Relaxed structures: Sc3FeO

In Sc3FeO, every Fe atom was replaced by Ga or In. Each began in the structure of Sc3FeO, and the atoms and the lattice relaxed within its symmetry.

Sc3FeO (Pm-3m), spin-polarized, relaxed in LDA (VASP):
{"group": "Pm-3m", "cell": {"a": 4.217}, "sites": [["Fe", "1a", 0, 0, 0], ["O", "1b", 0.5, 0.5, 0.5], ["Sc", "3c", 0, 0.5, 0.5]]}

Sc3FeO (Pm-3m), spin-polarized, relaxed in BEEF-vdW (VASP):
{"group": "Pm-3m", "cell": {"a": 4.363}, "sites": [["Fe", "1a", 0, 0, 0], ["O", "1b", 0.5, 0.5, 0.5], ["Sc", "3c", 0, 0.5, 0.5]]}

Sc3GaO (Pm-3m), relaxed in BEEF-vdW (VASP):
{"group": "Pm-3m", "cell": {"a": 4.368}, "sites": [["Ga", "1a", 0, 0, 0], ["O", "1b", 0.5, 0.5, 0.5], ["Sc", "3c", 0, 0.5, 0.5]]}

Sc3InO (Pm-3m), relaxed in LDA (VASP):
{"group": "Pm-3m", "cell": {"a": 4.346}, "sites": [["In", "1a", 0, 0, 0], ["O", "1b", 0.5, 0.5, 0.5], ["Sc", "3c", 0, 0.5, 0.5]]}

Sc3InO (Pm-3m), relaxed in BEEF-vdW (VASP):
{"group": "Pm-3m", "cell": {"a": 4.465}, "sites": [["In", "1a", 0, 0, 0], ["O", "1b", 0.5, 0.5, 0.5], ["Sc", "3c", 0, 0.5, 0.5]]}

Sc3GaO (Pm-3m), held on the lattice of Sc3FeO, relaxed in r2SCAN (our DFT code):
{"group": "Pm-3m", "cell": {"a": 4.352}, "sites": [["Ga", "1a", 0, 0, 0], ["O", "1b", 0.5, 0.5, 0.5], ["Sc", "3c", 0, 0.5, 0.5]]}

Sc3GaO (Pm-3m), held on the lattice of Sc3FeO, relaxed in PBEsol (our DFT code):
{"group": "Pm-3m", "cell": {"a": 4.279}, "sites": [["Ga", "1a", 0, 0, 0], ["O", "1b", 0.5, 0.5, 0.5], ["Sc", "3c", 0, 0.5, 0.5]]}

Sc3GaO (Pm-3m), held on the lattice of Sc3FeO, relaxed in LDA (VASP):
{"group": "Pm-3m", "cell": {"a": 4.217}, "sites": [["Ga", "1a", 0, 0, 0], ["O", "1b", 0.5, 0.5, 0.5], ["Sc", "3c", 0, 0.5, 0.5]]}

Sc3GaO (Pm-3m), held on the lattice of Sc3FeO, relaxed in BEEF-vdW (VASP):
{"group": "Pm-3m", "cell": {"a": 4.363}, "sites": [["Ga", "1a", 0, 0, 0], ["O", "1b", 0.5, 0.5, 0.5], ["Sc", "3c", 0, 0.5, 0.5]]}

Sc3GaO (Pm-3m), held on the lattice of Sc3FeO, relaxed in r2SCAN+rVV10 (our DFT code):
{"group": "Pm-3m", "cell": {"a": 4.339}, "sites": [["Ga", "1a", 0, 0, 0], ["O", "1b", 0.5, 0.5, 0.5], ["Sc", "3c", 0, 0.5, 0.5]]}
